Relaxed structures from a DFT study of Te on N's site at the inversion domain boundary of the type IDB* on (10-10) in GaN (P63mc)

They can include metastable forms and reference structures, such as a clean host or a free molecule. Learned potentials proposed many of the starting structures, and made any amorphous part.

A guest at one site (Ga144N143Te, charge +1), relaxed in r2SCAN:
288
Lattice="9.551 0 0 0 10.3685 0 0 0 33.1744" pbc="T T T"
N 6.367 3.17 0.848
Ga 0 5.117 0.841
Ga 3.183 5.117 0.841
Ga 6.367 5.119 0.833
N -0.001 8.349 0.843
N 3.184 8.349 0.843
N 6.367 8.351 0.827
Ga 0.003 10.302 0.823
Ga 3.18 10.302 0.823
Ga 6.367 10.302 0.785
N 0.003 3.165 0.856
N 3.18 3.165 0.856
N 4.789 0.58 1.71
N 7.945 0.58 1.71
Ga 1.592 7.704 1.741
Ga 4.782 7.701 1.732
Ga 7.952 7.701 1.732
N 1.592 0.566 1.759
Ga 1.592 2.517 1.763
Ga 4.776 2.531 1.753
Ga 7.958 2.531 1.753
N 1.592 5.751 1.77
N 4.779 5.752 1.765
N 7.956 5.752 1.765
Ga 4.817 10.299 3.506
Ga 7.917 10.299 3.506
N 1.592 3.137 3.623
N 4.777 3.156 3.611
N 7.957 3.156 3.611
Ga 1.592 5.09 3.593
Ga 4.788 5.106 3.594
Ga 7.946 5.106 3.594
N 1.592 8.34 3.594
N 4.787 8.347 3.576
N 7.947 8.347 3.576
Ga 1.592 10.289 3.582
N 3.236 0.57 4.435
N 9.498 0.57 4.435
Ga 3.196 7.659 4.444
Ga 9.539 7.659 4.444
N 6.367 0.563 4.514
Ga 3.188 2.532 4.538
Ga 6.367 2.52 4.519
Ga 9.547 2.532 4.538
N 3.187 5.732 4.502
N 9.548 5.732 4.502
N 6.367 5.753 4.54
Ga 6.367 7.702 4.502
Ga 3.559 10.142 6.134
Ga 9.176 10.142 6.134
N 3.248 8.249 6.296
N 9.486 8.249 6.296
N 6.367 8.373 6.35
N 3.204 3.248 6.378
N 6.367 3.175 6.367
N 9.531 3.248 6.378
Ga 6.367 5.114 6.387
Ga 3.219 5.191 6.365
Ga 9.516 5.191 6.365
Ga 6.367 10.321 6.38
Ga 1.592 7.753 7.232
N 4.83 0.592 7.284
N 7.904 0.592 7.284
Ga 4.774 2.581 7.274
Ga 7.96 2.581 7.274
N 1.592 5.744 7.282
N 4.798 5.748 7.304
N 7.936 5.748 7.304
Ga 4.811 7.702 7.269
Ga 7.923 7.702 7.269
Te 1.592 0.41 7.362
Ga 1.592 2.936 7.376
N 4.767 2.654 9.222
N 7.968 2.654 9.222
N 1.592 7.847 9.198
N 4.772 7.86 9.211
N 7.962 7.86 9.211
Ga 4.772 0.677 9.259
Ga 7.963 0.677 9.259
N 1.592 2.786 9.338
Ga 1.592 5.875 9.251
Ga 4.784 5.87 9.254
Ga 7.951 5.87 9.254
Ga 1.592 0.867 9.747
N 6.367 0.057 10.142
Ga 6.367 3.281 10.115
N 6.367 5.23 10.138
N 3.194 5.272 10.145
N 9.54 5.272 10.145
Ga 0.006 8.483 10.117
Ga 3.177 8.483 10.117
Ga 6.367 8.48 10.113
Ga 3.234 3.346 10.179
Ga 9.501 3.346 10.179
N 3.234 0.069 10.263
N 9.501 0.069 10.263
Ga 6.367 0.707 11.998
N 3.193 2.663 12
N 6.367 2.658 11.965
N 9.541 2.663 12
Ga 3.185 5.908 11.998
Ga 6.367 5.891 11.985
Ga 9.549 5.908 11.998
N 6.367 7.841 11.955
N 0.001 7.853 11.965
N 3.183 7.853 11.965
Ga 3.234 0.713 12.1
Ga 9.501 0.713 12.1
N 1.592 0.074 12.921
N 4.811 0.055 12.946
N 7.924 0.055 12.946
Ga 1.592 3.305 12.913
Ga 4.789 3.302 12.916
Ga 7.946 3.302 12.916
N 1.592 5.255 12.89
N 4.778 5.253 12.893
N 7.957 5.253 12.893
Ga 1.592 8.484 12.898
Ga 4.782 8.471 12.898
Ga 7.953 8.471 12.898
N 1.592 2.655 14.738
N 4.781 2.653 14.741
N 7.954 2.653 14.741
Ga 1.592 5.887 14.741
Ga 4.777 5.885 14.743
Ga 7.958 5.885 14.743
N 1.592 7.839 14.726
N 4.777 7.834 14.728
N 7.958 7.834 14.728
Ga 1.592 0.703 14.77
Ga 4.79 0.7 14.779
Ga 7.945 0.7 14.779
N 0 5.242 15.644
N 3.184 5.242 15.644
N 6.367 5.242 15.649
N 3.187 0.057 15.659
N 6.367 0.051 15.683
N 9.548 0.057 15.659
Ga 3.185 3.291 15.66
Ga 6.367 3.293 15.669
Ga 9.55 3.291 15.66
Ga 3.185 8.473 15.653
Ga 6.367 8.469 15.659
Ga 9.55 8.473 15.653
Ga -0.001 0.692 17.502
Ga 3.184 0.692 17.502
Ga 6.367 0.692 17.515
N -0.001 2.644 17.486
N 3.184 2.644 17.486
N 6.367 2.644 17.493
Ga 0 5.876 17.49
Ga 3.184 5.876 17.49
Ga 6.367 5.876 17.494
N 0 7.828 17.48
N 3.184 7.828 17.48
N 6.367 7.826 17.485
N 1.592 0.048 18.402
N 4.773 0.048 18.408
N 7.962 0.048 18.408
Ga 1.592 3.283 18.405
Ga 4.774 3.283 18.408
Ga 7.96 3.283 18.408
N 1.592 5.234 18.395
N 4.775 5.234 18.397
N 7.96 5.234 18.397
Ga 1.592 8.465 18.401
Ga 4.775 8.465 18.404
Ga 7.96 8.465 18.404
Ga 1.592 0.683 20.244
Ga 4.774 0.683 20.247
Ga 7.961 0.683 20.247
N 1.592 2.636 20.234
N 4.775 2.636 20.236
N 7.96 2.636 20.236
Ga 1.592 5.867 20.239
Ga 4.775 5.867 20.24
Ga 7.96 5.867 20.24
N 1.592 7.82 20.231
N 4.775 7.819 20.233
N 7.96 7.819 20.233
N 6.367 0.042 21.15
Ga 0.001 3.279 21.144
Ga 3.183 3.279 21.144
Ga 6.367 3.279 21.145
N 0.001 5.227 21.146
N 3.183 5.227 21.146
N 6.367 5.227 21.146
Ga 0 8.462 21.142
Ga 3.183 8.462 21.142
Ga 6.367 8.462 21.142
N 0.001 0.042 21.15
N 3.183 0.042 21.15
Ga 0 0.678 22.995
Ga 3.183 0.678 22.995
Ga 6.367 0.678 22.995
N 0 2.621 22.978
N 3.184 2.621 22.978
N 6.367 2.621 22.978
Ga 0 5.862 22.993
Ga 3.184 5.862 22.993
Ga 6.367 5.862 22.993
N 0 7.804 22.976
N 3.184 7.804 22.976
N 6.367 7.804 22.976
N 1.592 0.046 23.867
N 4.775 0.046 23.867
N 7.959 0.046 23.867
Ga 1.592 3.25 23.86
Ga 4.775 3.25 23.86
Ga 7.959 3.25 23.86
N 1.592 5.231 23.867
N 4.775 5.231 23.867
N 7.959 5.231 23.867
Ga 1.592 8.434 23.857
Ga 4.775 8.434 23.857
Ga 7.959 8.434 23.857
N 1.592 3.18 25.803
N 4.776 3.18 25.803
N 7.959 3.18 25.803
Ga 1.592 5.16 25.809
Ga 4.775 5.16 25.809
Ga 7.959 5.16 25.809
N 1.592 8.363 25.8
N 4.775 8.364 25.801
N 7.959 8.364 25.801
Ga 1.592 10.344 25.806
Ga 4.775 10.344 25.807
Ga 7.959 10.344 25.807
N 0.001 0.606 26.689
N 3.183 0.606 26.689
N 6.367 0.606 26.69
Ga 0 2.549 26.674
Ga 3.183 2.549 26.674
Ga 6.367 2.549 26.675
N 0 5.789 26.693
N 3.183 5.789 26.693
N 6.367 5.789 26.693
Ga 0 7.732 26.671
Ga 3.183 7.732 26.671
Ga 6.367 7.732 26.672
N 0.001 3.183 28.523
N 3.183 3.183 28.523
N 6.367 3.183 28.524
Ga 0.001 5.131 28.525
Ga 3.183 5.131 28.525
Ga 6.367 5.131 28.525
N 0.001 8.367 28.519
N 3.183 8.367 28.519
N 6.367 8.367 28.52
Ga 0.001 10.315 28.518
Ga 3.182 10.315 28.518
Ga 6.367 10.316 28.52
N 1.592 0.59 29.431
N 4.773 0.59 29.426
N 7.961 0.59 29.426
Ga 1.592 2.543 29.429
Ga 4.774 2.543 29.428
Ga 7.96 2.543 29.428
N 1.592 5.773 29.439
N 4.775 5.773 29.436
N 7.96 5.773 29.436
Ga 1.592 7.726 29.425
Ga 4.774 7.726 29.422
Ga 7.96 7.726 29.422
Ga 4.771 10.311 31.25
Ga 7.964 10.311 31.25
N 1.592 3.176 31.275
N 4.773 3.176 31.274
N 7.962 3.176 31.274
Ga 1.592 5.126 31.267
Ga 4.774 5.126 31.264
Ga 7.961 5.126 31.264
N 1.592 8.359 31.269
N 4.773 8.36 31.265
N 7.962 8.36 31.265
Ga 1.592 10.311 31.256
N 0.002 0.581 32.177
N 3.182 0.581 32.177
N 6.367 0.585 32.151
Ga 0.001 2.533 32.18
Ga 3.182 2.533 32.18
Ga 6.367 2.536 32.173
N 0 5.764 32.19
N 3.184 5.764 32.19
N 6.367 5.764 32.182
Ga 0 7.715 32.171
Ga 3.183 7.715 32.171
Ga 6.367 7.714 32.16

A guest at one site (Ga144N143Te, charge +1), relaxed in r2SCAN:
288
Lattice="9.551 0 0 0 10.3685 0 0 0 33.1744" pbc="T T T"
N 0 3.203 0.826
N 3.211 3.211 0.808
N 6.339 3.211 0.808
Ga 0 5.159 0.831
Ga 3.192 5.162 0.831
Ga 6.359 5.162 0.831
N 3.19 8.387 0.843
N 6.361 8.387 0.843
Ga 0 10.34 0.836
Ga 3.192 10.337 0.83
Ga 6.359 10.337 0.83
N 0 8.388 0.852
Ga 1.629 2.569 1.673
Ga 7.922 2.569 1.673
Ga 1.599 7.744 1.743
Ga 7.951 7.744 1.743
N 1.598 0.617 1.754
N 4.775 0.61 1.774
N 7.952 0.617 1.754
Ga 4.775 2.564 1.751
N 1.596 5.795 1.754
N 4.775 5.796 1.774
N 7.955 5.795 1.754
Ga 4.775 7.749 1.762
N 1.632 3.208 3.514
N 7.919 3.208 3.514
N 4.775 3.201 3.604
Ga 1.59 5.178 3.588
Ga 4.775 5.152 3.605
Ga 7.961 5.178 3.588
N 1.628 8.396 3.588
N 4.775 8.385 3.612
N 7.922 8.396 3.588
Ga 1.635 10.325 3.577
Ga 4.775 10.342 3.606
Ga 7.916 10.325 3.577
Ga 0 2.414 4.121
N 0 0.528 4.484
N 3.185 0.619 4.545
N 6.365 0.619 4.545
Ga 3.185 2.565 4.513
Ga 6.366 2.565 4.513
N 3.18 5.779 4.536
N 6.371 5.779 4.536
N 0 5.92 4.452
Ga 3.192 7.732 4.525
Ga 6.359 7.732 4.525
Ga 0 7.861 4.455
Ga 0 0.004 6.397
N 3.239 3.221 6.376
N 6.311 3.221 6.376
Te 0 3.314 6.404
Ga 3.178 5.18 6.394
Ga 6.372 5.18 6.394
Ga 0 5.757 6.364
N 0 8.403 6.378
N 3.219 8.402 6.361
N 6.331 8.402 6.361
Ga 3.224 10.319 6.377
Ga 6.326 10.319 6.377
N 4.775 0.618 7.302
Ga 4.775 2.597 7.297
N 4.775 5.773 7.285
N 1.652 5.935 7.287
N 7.899 5.935 7.287
Ga 4.775 7.745 7.286
Ga 1.645 7.902 7.33
Ga 7.906 7.902 7.33
N 1.637 0.482 7.351
N 7.914 0.482 7.351
Ga 1.942 2.405 7.488
Ga 7.609 2.405 7.488
N 4.775 2.636 9.25
Ga 4.775 5.824 9.241
Ga 1.597 5.872 9.237
Ga 7.954 5.872 9.237
N 4.775 7.804 9.232
Ga 1.596 0.561 9.332
Ga 7.954 0.561 9.332
Ga 4.775 0.65 9.264
N 1.595 7.858 9.268
N 7.955 7.858 9.268
N 1.645 2.547 9.356
N 7.906 2.547 9.356
Ga 0 3.238 10.126
N 0 5.193 10.095
N 3.177 5.204 10.127
N 6.374 5.203 10.127
N 3.213 -0.001 10.173
N 6.337 -0.001 10.173
Ga 3.208 3.26 10.202
Ga 6.342 3.26 10.202
Ga 0 8.429 10.175
Ga 3.207 8.431 10.159
Ga 6.344 8.431 10.159
N 0 10.361 10.189
Ga 0 0.673 12.023
Ga 3.193 0.663 12.016
Ga 6.357 0.663 12.016
N 0 2.621 11.976
N 3.199 2.612 12.018
N 6.352 2.612 12.018
Ga 0 5.831 11.975
Ga 3.184 5.848 11.989
Ga 6.367 5.848 11.989
N 0 7.78 11.992
N 3.188 7.793 11.987
N 6.363 7.793 11.987
N 1.594 0.018 12.902
N 4.775 0.014 12.917
N 7.956 0.018 12.902
Ga 1.591 3.25 12.91
Ga 4.775 3.255 12.943
Ga 7.96 3.25 12.91
N 1.591 5.201 12.883
N 4.775 5.206 12.891
N 7.96 5.201 12.883
Ga 1.593 8.431 12.906
Ga 4.775 8.432 12.916
Ga 7.958 8.431 12.906
Ga 1.593 0.659 14.748
Ga 7.958 0.659 14.748
N 1.59 2.611 14.736
N 7.96 2.611 14.736
Ga 1.59 5.844 14.733
Ga 4.775 5.846 14.74
Ga 7.96 5.844 14.733
N 1.592 7.795 14.733
N 4.775 7.795 14.74
N 7.958 7.795 14.733
Ga 4.775 0.66 14.757
N 4.775 2.611 14.759
N 0 0.019 15.648
N 0 5.204 15.64
N 3.181 5.205 15.641
N 6.369 5.205 15.641
N 3.182 0.019 15.654
N 6.369 0.019 15.654
Ga 0 3.253 15.657
Ga 3.179 3.253 15.663
Ga 6.371 3.253 15.663
Ga 0 8.436 15.653
Ga 3.182 8.436 15.657
Ga 6.368 8.436 15.657
Ga 0 0.662 17.49
Ga 3.182 0.662 17.493
Ga 6.368 0.662 17.493
N 0 2.614 17.484
N 3.181 2.614 17.489
N 6.369 2.614 17.489
Ga 0 5.847 17.483
Ga 3.182 5.847 17.485
Ga 6.368 5.847 17.485
N 0 7.798 17.481
N 3.183 7.798 17.484
N 6.368 7.798 17.484
N 1.59 0.023 18.397
N 4.775 0.023 18.397
N 7.96 0.023 18.397
Ga 1.59 3.257 18.402
Ga 4.775 3.256 18.401
Ga 7.96 3.257 18.402
N 1.591 5.208 18.392
N 4.775 5.208 18.391
N 7.96 5.208 18.392
Ga 1.591 8.44 18.4
Ga 4.775 8.44 18.4
Ga 7.96 8.44 18.4
Ga 1.591 0.665 20.236
Ga 4.775 0.665 20.236
Ga 7.959 0.665 20.236
N 1.591 2.618 20.233
N 4.775 2.618 20.232
N 7.96 2.618 20.233
Ga 1.591 5.85 20.232
Ga 4.775 5.849 20.232
Ga 7.959 5.85 20.232
N 1.591 7.802 20.231
N 4.775 7.802 20.231
N 7.959 7.802 20.231
N 0 0.028 21.144
N 3.183 0.028 21.144
N 6.367 0.028 21.144
Ga 0 3.265 21.139
Ga 3.183 3.265 21.138
Ga 6.367 3.265 21.138
N 0 5.213 21.141
N 3.183 5.213 21.141
N 6.367 5.213 21.141
Ga 0 8.449 21.138
Ga 3.183 8.449 21.138
Ga 6.367 8.449 21.138
Ga 0 0.672 22.987
Ga 3.183 0.672 22.987
Ga 6.367 0.672 22.987
N 0 2.614 22.974
N 3.183 2.614 22.974
N 6.367 2.614 22.974
Ga 0 5.856 22.985
Ga 3.183 5.856 22.984
Ga 6.367 5.856 22.984
N 0 7.799 22.975
N 3.183 7.799 22.975
N 6.367 7.799 22.975
N 1.592 0.043 23.862
N 4.775 0.043 23.862
N 7.959 0.043 23.862
Ga 1.591 3.248 23.852
Ga 4.775 3.248 23.852
Ga 7.959 3.248 23.852
N 1.592 5.228 23.86
N 4.775 5.228 23.859
N 7.959 5.228 23.86
Ga 1.591 8.432 23.855
Ga 4.775 8.432 23.855
Ga 7.959 8.432 23.855
N 1.591 3.187 25.796
N 4.775 3.187 25.796
N 7.96 3.187 25.796
Ga 1.591 5.167 25.8
Ga 4.775 5.167 25.8
Ga 7.959 5.167 25.8
N 1.591 8.371 25.8
N 4.775 8.371 25.8
N 7.96 8.371 25.8
Ga 1.591 10.35 25.802
Ga 4.775 10.351 25.802
Ga 7.96 10.35 25.802
N 0 0.615 26.687
N 3.183 0.615 26.685
N 6.368 0.615 26.685
Ga 0 2.558 26.667
Ga 3.182 2.558 26.664
Ga 6.368 2.558 26.664
N 0 5.799 26.686
N 3.183 5.8 26.684
N 6.367 5.8 26.684
Ga 0 7.742 26.671
Ga 3.183 7.742 26.67
Ga 6.368 7.742 26.67
N 0 3.2 28.515
N 3.181 3.201 28.51
N 6.369 3.201 28.51
Ga 0 5.149 28.519
Ga 3.183 5.149 28.516
Ga 6.368 5.149 28.516
N 0 8.384 28.52
N 3.182 8.384 28.518
N 6.368 8.384 28.518
Ga 0 10.332 28.52
Ga 3.182 10.332 28.517
Ga 6.368 10.332 28.517
N 1.592 0.61 29.432
N 4.775 0.61 29.426
N 7.959 0.61 29.432
Ga 1.592 2.563 29.416
Ga 4.775 2.562 29.406
Ga 7.959 2.563 29.416
N 1.592 5.794 29.431
N 4.775 5.795 29.426
N 7.959 5.794 29.431
Ga 1.591 7.747 29.425
Ga 4.775 7.747 29.42
Ga 7.959 7.747 29.425
N 4.775 3.206 31.241
N 1.594 3.203 31.26
N 7.957 3.203 31.26
Ga 1.593 5.156 31.259
Ga 4.775 5.157 31.252
Ga 7.958 5.156 31.259
N 1.592 8.387 31.271
N 4.775 8.387 31.264
N 7.959 8.387 31.271
Ga 1.592 10.338 31.26
Ga 4.775 10.336 31.253
Ga 7.958 10.338 31.26
Ga 3.194 2.563 32.147
Ga 6.356 2.563 32.147
N 0 0.611 32.183
N 3.187 0.611 32.179
N 6.364 0.611 32.179
Ga 0 2.563 32.154
N 0 5.797 32.18
N 3.186 5.798 32.179
N 6.364 5.798 32.179
Ga 0 7.749 32.176
Ga 3.186 7.748 32.171
Ga 6.364 7.748 32.171

A guest at one site (Ga144N143Te, charge +1), relaxed in r2SCAN:
288
Lattice="9.551 0 0 0 10.3685 0 0 0 33.1744" pbc="T T T"
N 3.19 3.181 0.842
N 6.361 3.181 0.842
Ga 0 5.121 0.834
Ga 3.195 5.13 0.831
Ga 6.355 5.13 0.831
N 0 8.374 0.845
N 3.194 8.37 0.832
N 6.357 8.37 0.832
Ga 0 10.322 0.827
Ga 3.222 10.322 0.757
Ga 6.329 10.322 0.757
N 0 3.167 0.86
N 1.645 0.593 1.686
N 7.906 0.593 1.686
N 1.595 5.775 1.738
N 7.956 5.775 1.738
Ga 1.598 7.702 1.71
Ga 7.953 7.702 1.71
N 4.775 0.586 1.756
Ga 4.775 2.544 1.762
Ga 1.603 2.56 1.768
Ga 7.948 2.56 1.768
N 4.775 5.772 1.781
Ga 4.775 7.724 1.759
Ga 1.918 10.167 3.403
Ga 7.632 10.167 3.403
N 4.775 3.174 3.613
N 1.646 3.298 3.586
N 7.905 3.298 3.586
Ga 4.775 5.122 3.616
Ga 1.643 5.241 3.59
Ga 7.907 5.241 3.59
N 1.639 8.273 3.582
N 7.911 8.272 3.582
N 4.775 8.372 3.607
Ga 4.775 10.328 3.606
N 3.237 0.593 4.548
N 6.314 0.593 4.548
Ga 3.18 2.555 4.532
Ga 6.37 2.555 4.532
Ga 0 3.09 4.546
Ga 0 7.753 4.543
Te 0 0.643 4.614
N 0 5.774 4.558
N 3.213 5.771 4.572
N 6.338 5.771 4.572
Ga 3.221 7.697 4.557
Ga 6.329 7.697 4.557
N 3.175 3.168 6.386
N 6.376 3.168 6.386
Ga 3.194 5.116 6.418
Ga 6.357 5.116 6.418
N 3.187 8.379 6.381
N 6.364 8.379 6.381
Ga 3.185 10.321 6.419
Ga 6.365 10.321 6.419
N 0 3.298 6.468
Ga 0 5.232 6.484
N 0 8.277 6.458
Ga 0 10.144 6.911
N 4.775 0.576 7.301
Ga 1.586 2.574 7.318
Ga 4.775 2.552 7.287
Ga 7.965 2.574 7.318
N 1.629 5.761 7.324
N 4.775 5.763 7.299
N 7.922 5.761 7.324
Ga 1.64 7.711 7.314
Ga 7.911 7.711 7.314
Ga 4.775 7.75 7.292
N 1.643 0.571 7.416
N 7.908 0.571 7.416
N 4.775 2.644 9.229
N 1.597 7.832 9.247
N 4.775 7.832 9.229
N 7.954 7.832 9.247
Ga 4.775 0.663 9.263
N 1.594 2.668 9.257
N 7.957 2.668 9.257
Ga 1.6 5.846 9.281
Ga 4.775 5.85 9.256
Ga 7.951 5.846 9.281
Ga 1.629 0.701 9.351
Ga 7.922 0.701 9.351
Ga 0 3.288 10.146
Ga 3.196 3.282 10.138
Ga 6.355 3.282 10.138
N 0 5.228 10.144
N 3.193 5.222 10.147
N 6.358 5.222 10.147
Ga 0 8.459 10.136
Ga 3.19 8.458 10.139
Ga 6.361 8.458 10.139
N 0 0.042 10.15
N 3.208 0.032 10.179
N 6.343 0.032 10.179
Ga 0 0.687 12.008
Ga 3.196 0.689 12.017
Ga 6.355 0.689 12.017
N 0 2.637 11.976
N 3.187 2.638 11.974
N 6.364 2.638 11.974
Ga 0 5.876 11.995
Ga 3.187 5.872 11.995
Ga 6.363 5.872 11.995
N 0 7.824 11.971
N 3.187 7.82 11.974
N 6.364 7.82 11.974
N 1.594 0.042 12.896
N 4.775 0.039 12.917
N 7.957 0.042 12.896
Ga 1.594 3.274 12.896
Ga 4.775 3.276 12.902
Ga 7.957 3.274 12.896
N 1.592 5.227 12.888
N 4.775 5.226 12.895
N 7.959 5.227 12.888
Ga 1.594 8.458 12.895
Ga 4.775 8.456 12.902
Ga 7.957 8.458 12.895
Ga 1.592 0.681 14.74
Ga 7.959 0.681 14.74
N 1.592 2.633 14.725
N 4.775 2.633 14.73
N 7.958 2.633 14.725
Ga 1.592 5.865 14.733
Ga 4.775 5.865 14.738
Ga 7.959 5.865 14.733
N 1.592 7.817 14.724
N 4.775 7.815 14.729
N 7.959 7.817 14.724
Ga 4.775 0.682 14.751
N 0 0.039 15.642
N 3.181 0.038 15.647
N 6.37 0.038 15.647
Ga 0 3.272 15.645
Ga 3.183 3.272 15.648
Ga 6.368 3.272 15.648
N 0 5.224 15.638
N 3.182 5.223 15.64
N 6.368 5.223 15.64
Ga 0 8.455 15.644
Ga 3.183 8.455 15.647
Ga 6.368 8.455 15.647
Ga 0 0.678 17.481
Ga 3.182 0.678 17.485
Ga 6.368 0.678 17.485
N 0 2.63 17.474
N 3.183 2.63 17.477
N 6.368 2.63 17.477
Ga 0 5.862 17.479
Ga 3.183 5.862 17.48
Ga 6.368 5.862 17.48
N 0 7.814 17.474
N 3.183 7.814 17.476
N 6.368 7.813 17.476
N 1.591 0.037 18.39
N 4.775 0.037 18.39
N 7.96 0.037 18.39
Ga 1.591 3.27 18.391
Ga 4.775 3.27 18.392
Ga 7.96 3.27 18.391
N 1.591 5.221 18.388
N 4.775 5.221 18.388
N 7.96 5.221 18.388
Ga 1.591 8.454 18.391
Ga 4.775 8.454 18.391
Ga 7.96 8.454 18.391
Ga 1.591 0.675 20.227
Ga 4.775 0.675 20.228
Ga 7.959 0.675 20.227
N 1.592 2.628 20.224
N 4.775 2.628 20.224
N 7.959 2.628 20.224
Ga 1.592 5.859 20.227
Ga 4.775 5.859 20.227
Ga 7.959 5.859 20.227
N 1.592 7.812 20.223
N 4.775 7.812 20.224
N 7.959 7.812 20.223
N 0 0.037 21.136
N 3.183 0.037 21.136
N 6.367 0.037 21.136
Ga 0 3.273 21.13
Ga 3.184 3.273 21.13
Ga 6.367 3.273 21.13
N 0 5.221 21.137
N 3.184 5.221 21.137
N 6.367 5.221 21.137
Ga 0 8.457 21.129
Ga 3.184 8.457 21.129
Ga 6.367 8.457 21.129
Ga 0 0.677 22.977
Ga 3.184 0.676 22.978
Ga 6.367 0.676 22.978
N 0 2.619 22.968
N 3.184 2.619 22.968
N 6.367 2.619 22.968
Ga 0 5.86 22.979
Ga 3.184 5.86 22.979
Ga 6.367 5.86 22.98
N 0 7.803 22.966
N 3.184 7.803 22.967
N 6.367 7.803 22.967
Ga 1.591 3.251 23.847
Ga 4.775 3.251 23.847
Ga 7.959 3.251 23.847
Ga 1.591 8.434 23.844
Ga 4.775 8.435 23.845
Ga 7.959 8.434 23.844
N 1.591 0.046 23.853
N 4.775 0.046 23.854
N 7.96 0.046 23.853
N 1.592 5.231 23.857
N 4.775 5.231 23.857
N 7.959 5.231 23.857
N 1.591 3.186 25.793
N 4.775 3.186 25.794
N 7.96 3.186 25.793
Ga 1.591 5.165 25.796
Ga 4.775 5.165 25.796
Ga 7.96 5.165 25.796
N 1.591 8.369 25.791
N 4.775 8.369 25.792
N 7.96 8.369 25.791
Ga 1.59 10.35 25.79
Ga 4.775 10.35 25.792
Ga 7.961 10.35 25.79
N 0 0.612 26.678
N 3.181 0.613 26.674
N 6.369 0.613 26.674
Ga 0 2.555 26.663
Ga 3.182 2.555 26.662
Ga 6.368 2.555 26.662
N 0 5.796 26.685
N 3.183 5.796 26.683
N 6.368 5.796 26.683
Ga 0 7.738 26.662
Ga 3.183 7.738 26.659
Ga 6.368 7.738 26.659
N 0 3.192 28.516
N 3.181 3.192 28.514
N 6.37 3.192 28.514
Ga 0 5.14 28.515
Ga 3.182 5.14 28.512
Ga 6.369 5.14 28.512
N 0 8.376 28.514
N 3.181 8.376 28.511
N 6.369 8.376 28.511
Ga 0 10.324 28.506
Ga 3.179 10.324 28.5
Ga 6.372 10.324 28.5
N 1.59 0.6 29.42
N 4.775 0.603 29.396
N 7.961 0.6 29.42
Ga 1.591 2.553 29.419
Ga 4.775 2.555 29.411
Ga 7.96 2.553 29.419
N 1.592 5.783 29.432
N 4.775 5.783 29.424
N 7.959 5.783 29.432
Ga 1.592 7.736 29.416
Ga 4.775 7.734 29.407
Ga 7.959 7.736 29.416
Ga 4.775 5.14 31.249
Ga 1.589 10.323 31.243
Ga 4.775 10.322 31.208
Ga 7.962 10.323 31.243
N 1.589 3.188 31.27
N 4.775 3.192 31.258
N 7.962 3.188 31.27
Ga 1.591 5.139 31.259
Ga 7.959 5.139 31.259
N 1.592 8.371 31.265
N 4.775 8.371 31.252
N 7.959 8.371 31.265
N 3.197 0.601 32.131
N 6.354 0.601 32.131
N 0 0.592 32.176
Ga 0 2.544 32.176
Ga 3.187 2.553 32.164
Ga 6.364 2.553 32.164
N 0 5.776 32.187
N 3.187 5.776 32.181
N 6.364 5.776 32.181
Ga 0 7.73 32.166
Ga 3.189 7.726 32.159
Ga 6.362 7.726 32.159
